Relaxed structures from a DFT study of CH3CHCH2 adsorbed on Si-terminated Mo3Si(110)

They can include metastable forms and reference structures, such as a clean host or a free molecule. Learned potentials proposed many of the starting structures, and made any amorphous part.

A slab (C3H6Mo48Si24), relaxed in rev-vdW-DF2 with the first 32 atoms held:
81
Lattice="11.9807 0 0 -3.9936 11.2955 0 0 0 25" pbc="T T F"
Si 5.99 0 6
Si 9.984 1.412 6
Si 1.997 2.824 6
Si 5.99 4.236 6
Si -1.997 5.648 6
Si 1.997 7.06 6
Si 5.99 8.472 6
Si -1.997 9.884 6
Mo 0.499 0.706 6.865
Mo 3.494 0.706 6.865
Mo -0.499 3.53 6.865
Mo 8.486 3.53 6.865
Mo 4.493 6.354 6.865
Mo 7.488 6.354 6.865
Mo 0.499 9.178 6.865
Mo 3.494 9.178 6.865
Mo 7.987 0.706 7.729
Mo 5.99 2.118 7.729
Mo 3.994 3.53 7.729
Mo 1.997 4.942 7.729
Mo 0 6.354 7.729
Mo -1.997 7.766 7.729
Mo 7.987 9.178 7.729
Mo 5.99 10.589 7.729
Mo 1.498 2.118 8.594
Mo 10.483 2.118 8.594
Mo 6.489 4.942 8.594
Mo 9.485 4.942 8.594
Mo 2.496 7.766 8.594
Mo 5.491 7.766 8.594
Mo -1.498 10.589 8.594
Mo 1.498 10.589 8.594
Si 0.018 0.015 9.438
Si 3.983 1.399 9.433
Si 7.998 2.831 9.429
Si -0.018 4.232 9.445
Si 4.007 5.66 9.436
Si 7.982 7.065 9.448
Si 0.003 8.485 9.434
Si 3.99 9.872 9.439
Mo 9.426 0.625 10.316
Mo 6.552 0.792 10.319
Mo 5.429 3.445 10.319
Mo 2.556 3.617 10.313
Mo 1.438 6.266 10.309
Mo -1.484 6.461 10.332
Mo -2.567 9.089 10.33
Mo 6.573 9.247 10.308
Mo 7.971 4.926 11.13
Mo 2.005 0.712 11.163
Mo 0.007 2.128 11.163
Mo 9.977 3.521 11.165
Mo 6.001 6.359 11.165
Mo 3.994 7.767 11.152
Mo 2.005 9.186 11.155
Mo 0.002 10.606 11.156
Mo -0.407 7.9 12.033
Mo 4.447 2.054 12.101
Mo 7.535 2.184 12.107
Mo 0.463 4.892 12.112
Mo 3.539 5.003 12.102
Mo 4.45 10.534 12.111
Mo 7.555 10.664 12.078
Mo 8.371 7.579 12.335
Si 6.038 0.07 12.689
Si 9.946 1.341 12.686
Si 2.045 2.895 12.687
Si 5.953 4.178 12.69
Si -1.92 5.664 12.672
Si 1.956 7.001 12.684
Si 6.018 8.57 12.663
Si -2.05 9.794 12.687
C 9.164 6.375 14.393
C 8.107 7.41 14.527
H 8.812 5.37 14.682
H 7.118 6.949 14.66
H -1.896 6.659 14.921
H -2.63 8.96 15.4
H 7.613 9.333 15.4
C 8.348 8.523 15.523
H 8.265 8.145 16.558

A slab (C3H6Mo48Si24), relaxed in rev-vdW-DF2 with the first 32 atoms held:
81
Lattice="11.9807 0 0 -3.9936 11.2955 0 0 0 25" pbc="T T F"
Si 5.99 0 6
Si 9.984 1.412 6
Si 1.997 2.824 6
Si 5.99 4.236 6
Si -1.997 5.648 6
Si 1.997 7.06 6
Si 5.99 8.472 6
Si -1.997 9.884 6
Mo 0.499 0.706 6.865
Mo 3.494 0.706 6.865
Mo -0.499 3.53 6.865
Mo 8.486 3.53 6.865
Mo 4.493 6.354 6.865
Mo 7.488 6.354 6.865
Mo 0.499 9.178 6.865
Mo 3.494 9.178 6.865
Mo 7.987 0.706 7.729
Mo 5.99 2.118 7.729
Mo 3.994 3.53 7.729
Mo 1.997 4.942 7.729
Mo 0 6.354 7.729
Mo -1.997 7.766 7.729
Mo 7.987 9.178 7.729
Mo 5.99 10.589 7.729
Mo 1.498 2.118 8.594
Mo 10.483 2.118 8.594
Mo 6.489 4.942 8.594
Mo 9.485 4.942 8.594
Mo 2.496 7.766 8.594
Mo 5.491 7.766 8.594
Mo -1.498 10.589 8.594
Mo 1.498 10.589 8.594
Si 3.984 1.397 9.433
Si 7.998 2.83 9.438
Si -0.009 4.22 9.434
Si 4.002 5.659 9.433
Si 7.973 7.045 9.434
Si 0.002 8.486 9.439
Si 3.987 9.866 9.436
Si 0.002 0.005 9.454
Mo 9.45 0.607 10.316
Mo 6.548 0.79 10.315
Mo 5.43 3.443 10.315
Mo 2.554 3.613 10.321
Mo 1.435 6.268 10.315
Mo -1.436 6.438 10.315
Mo -2.578 9.11 10.309
Mo 6.557 9.269 10.325
Mo 1.993 0.71 11.161
Mo 0.002 2.112 11.166
Mo 9.984 3.529 11.154
Mo 7.983 4.931 11.156
Mo 5.986 6.348 11.159
Mo 3.99 7.76 11.159
Mo 1.987 9.171 11.158
Mo -0.003 10.59 11.161
Mo 4.445 2.052 12.104
Mo 7.525 2.178 12.107
Mo 0.455 4.877 12.104
Mo 3.544 5.013 12.095
Mo 8.428 7.673 12.066
Mo -0.455 7.817 12.112
Mo 4.427 10.504 12.069
Mo 7.566 10.687 12.305
Si 6.031 0.059 12.685
Si 9.914 1.361 12.667
Si 2.042 2.887 12.691
Si 5.943 4.166 12.688
Si -1.955 5.702 12.683
Si 1.949 6.992 12.688
Si 6.045 8.547 12.665
Si -2.034 9.79 12.654
H 0.3 0.976 14.486
C -3.638 11.205 14.711
C 7.226 10.467 15.002
H -2.65 10.826 14.982
H 6.252 10.96 14.976
H 8.21 8.584 15.413
H 6.429 8.499 15.471
C 7.298 9.136 15.687
H 7.319 9.304 16.779

A slab (C3H6Mo48Si24), relaxed in rev-vdW-DF2 with the first 32 atoms held:
81
Lattice="11.9807 0 0 -3.9936 11.2955 0 0 0 25" pbc="T T F"
Si 5.99 0 6
Si 9.984 1.412 6
Si 1.997 2.824 6
Si 5.99 4.236 6
Si -1.997 5.648 6
Si 1.997 7.06 6
Si 5.99 8.472 6
Si -1.997 9.884 6
Mo 0.499 0.706 6.865
Mo 3.494 0.706 6.865
Mo -0.499 3.53 6.865
Mo 8.486 3.53 6.865
Mo 4.493 6.354 6.865
Mo 7.488 6.354 6.865
Mo 0.499 9.178 6.865
Mo 3.494 9.178 6.865
Mo 7.987 0.706 7.729
Mo 5.99 2.118 7.729
Mo 3.994 3.53 7.729
Mo 1.997 4.942 7.729
Mo 0 6.354 7.729
Mo -1.997 7.766 7.729
Mo 7.987 9.178 7.729
Mo 5.99 10.589 7.729
Mo 1.498 2.118 8.594
Mo 10.483 2.118 8.594
Mo 6.489 4.942 8.594
Mo 9.485 4.942 8.594
Mo 2.496 7.766 8.594
Mo 5.491 7.766 8.594
Mo -1.498 10.589 8.594
Mo 1.498 10.589 8.594
Si 0.006 0.017 9.432
Si 3.988 1.405 9.437
Si 7.998 2.84 9.442
Si -0.001 4.235 9.427
Si 3.993 5.665 9.442
Si 7.982 7.046 9.438
Si 0.022 8.479 9.44
Si 3.985 9.88 9.431
Mo 9.426 0.628 10.32
Mo 6.551 0.792 10.317
Mo 5.417 3.461 10.323
Mo 2.542 3.618 10.312
Mo -1.422 6.42 10.312
Mo -2.555 9.092 10.312
Mo 6.551 9.267 10.314
Mo 1.434 6.253 10.379
Mo 1.994 0.696 11.139
Mo 4.011 7.788 11.131
Mo 0.003 2.129 11.166
Mo 9.995 3.545 11.175
Mo 7.981 4.943 11.155
Mo 5.997 6.368 11.162
Mo 2.01 9.205 11.162
Mo 0.004 10.598 11.157
Mo 4.444 2.047 12.106
Mo 7.533 2.192 12.104
Mo 3.562 5.03 12.107
Mo 8.444 7.714 12.107
Mo -0.458 7.853 12.069
Mo 4.451 10.535 12.112
Mo 7.532 10.659 12.098
Mo 0.398 4.781 12.253
Si 6.04 0.083 12.692
Si 9.937 1.353 12.688
Si 2.071 2.837 12.659
Si 5.941 4.178 12.697
Si -1.981 5.731 12.677
Si 2.004 7.103 12.685
Si 6.032 8.543 12.687
Si -2.042 9.827 12.682
H 3.146 5.236 14.164
C 2.28 5.982 14.239
C 0.959 5.222 14.414
H 1.153 4.249 14.898
H -0.193 7.021 14.909
H 2.597 6.595 15.106
C 0.017 6.013 15.315
H -0.952 5.507 15.442
H 0.463 6.152 16.319

A slab (C3H6Mo48Si24), relaxed in rev-vdW-DF2 with the first 32 atoms held:
81
Lattice="11.9807 0 0 -3.9936 11.2955 0 0 0 25" pbc="T T F"
Si 5.99 0 6
Si 9.984 1.412 6
Si 1.997 2.824 6
Si 5.99 4.236 6
Si -1.997 5.648 6
Si 1.997 7.06 6
Si 5.99 8.472 6
Si -1.997 9.884 6
Mo 0.499 0.706 6.865
Mo 3.494 0.706 6.865
Mo -0.499 3.53 6.865
Mo 8.486 3.53 6.865
Mo 4.493 6.354 6.865
Mo 7.488 6.354 6.865
Mo 0.499 9.178 6.865
Mo 3.494 9.178 6.865
Mo 7.987 0.706 7.729
Mo 5.99 2.118 7.729
Mo 3.994 3.53 7.729
Mo 1.997 4.942 7.729
Mo 0 6.354 7.729
Mo -1.997 7.766 7.729
Mo 7.987 9.178 7.729
Mo 5.99 10.589 7.729
Mo 1.498 2.118 8.594
Mo 10.483 2.118 8.594
Mo 6.489 4.942 8.594
Mo 9.485 4.942 8.594
Mo 2.496 7.766 8.594
Mo 5.491 7.766 8.594
Mo -1.498 10.589 8.594
Mo 1.498 10.589 8.594
Si 11.974 0.002 9.447
Si 3.992 1.399 9.428
Si 7.997 2.83 9.439
Si -0.008 4.218 9.437
Si 4.002 5.662 9.431
Si 7.974 7.053 9.434
Si -0.002 8.49 9.446
Si 3.985 9.86 9.437
Mo 9.447 0.602 10.307
Mo 6.547 0.787 10.316
Mo 5.43 3.442 10.318
Mo 2.556 3.617 10.316
Mo 1.435 6.268 10.312
Mo -1.437 6.44 10.309
Mo -2.594 9.13 10.331
Mo 6.551 9.277 10.335
Mo 2.007 0.727 11.127
Mo -0.002 2.104 11.169
Mo 9.982 3.527 11.153
Mo 7.981 4.93 11.155
Mo 5.975 6.343 11.154
Mo 3.989 7.754 11.161
Mo 1.989 9.167 11.163
Mo 0.005 10.599 11.166
Mo 8.388 7.637 12.031
Mo 4.446 2.05 12.107
Mo 7.526 2.174 12.113
Mo 0.455 4.879 12.101
Mo 3.54 5.008 12.101
Mo -0.467 7.817 12.113
Mo 4.446 10.497 12.078
Mo 7.631 10.774 12.348
Si 6.045 0.058 12.686
Si 9.901 1.349 12.661
Si 2.043 2.883 12.684
Si 5.941 4.166 12.689
Si -1.956 5.705 12.684
Si 1.945 6.99 12.687
Si 6.052 8.543 12.689
Si -1.99 9.806 12.672
C -2.949 10.444 14.39
C 7.651 10.97 14.565
H -2.186 11.183 14.681
H 0.178 1.78 14.834
H -2.807 9.48 14.898
H 6.96 10.222 14.97
C 11.54 0.998 15.301
H 10.5 1.361 15.33
H -0.106 0.882 16.348

A slab (C3H6Mo48Si24), relaxed in rev-vdW-DF2 with the first 32 atoms held:
81
Lattice="11.9807 0 0 -3.9936 11.2955 0 0 0 25" pbc="T T F"
Si 5.99 0 6
Si 9.984 1.412 6
Si 1.997 2.824 6
Si 5.99 4.236 6
Si -1.997 5.648 6
Si 1.997 7.06 6
Si 5.99 8.472 6
Si -1.997 9.884 6
Mo 0.499 0.706 6.865
Mo 3.494 0.706 6.865
Mo -0.499 3.53 6.865
Mo 8.486 3.53 6.865
Mo 4.493 6.354 6.865
Mo 7.488 6.354 6.865
Mo 0.499 9.178 6.865
Mo 3.494 9.178 6.865
Mo 7.987 0.706 7.729
Mo 5.99 2.118 7.729
Mo 3.994 3.53 7.729
Mo 1.997 4.942 7.729
Mo 0 6.354 7.729
Mo -1.997 7.766 7.729
Mo 7.987 9.178 7.729
Mo 5.99 10.589 7.729
Mo 1.498 2.118 8.594
Mo 10.483 2.118 8.594
Mo 6.489 4.942 8.594
Mo 9.485 4.942 8.594
Mo 2.496 7.766 8.594
Mo 5.491 7.766 8.594
Mo -1.498 10.589 8.594
Mo 1.498 10.589 8.594
Si 0.007 0.017 9.432
Si 3.988 1.405 9.437
Si 7.999 2.841 9.442
Si -0.001 4.237 9.427
Si 3.993 5.666 9.443
Si 7.982 7.047 9.438
Si 0.023 8.479 9.437
Si 3.984 9.879 9.432
Mo 9.426 0.627 10.32
Mo 6.553 0.792 10.316
Mo 5.418 3.461 10.323
Mo 2.544 3.617 10.308
Mo -1.425 6.42 10.312
Mo -2.557 9.093 10.312
Mo 6.551 9.267 10.315
Mo 1.434 6.252 10.381
Mo 1.995 0.698 11.141
Mo 4.011 7.787 11.134
Mo 0.004 2.128 11.162
Mo 9.995 3.545 11.175
Mo 7.983 4.945 11.156
Mo 5.999 6.368 11.164
Mo 2.008 9.203 11.164
Mo 0.004 10.599 11.156
Mo 4.446 2.048 12.106
Mo 7.533 2.191 12.104
Mo 3.566 5.028 12.103
Mo 8.447 7.717 12.11
Mo -0.458 7.859 12.058
Mo 4.451 10.534 12.113
Mo 7.533 10.662 12.097
Mo 0.404 4.759 12.245
Si 6.041 0.083 12.691
Si 9.938 1.354 12.688
Si 2.073 2.844 12.657
Si 5.944 4.178 12.697
Si -1.976 5.734 12.686
Si 2.005 7.097 12.688
Si 6.034 8.543 12.689
Si -2.044 9.83 12.681
H 3.109 5.238 14.189
C 2.246 5.988 14.253
C 0.929 5.221 14.397
H 0.169 5.946 14.724
H 2.555 6.599 15.126
H 1.798 3.389 15.235
H 0.036 3.513 15.425
C 0.97 4.096 15.425
H 1.114 4.501 16.445
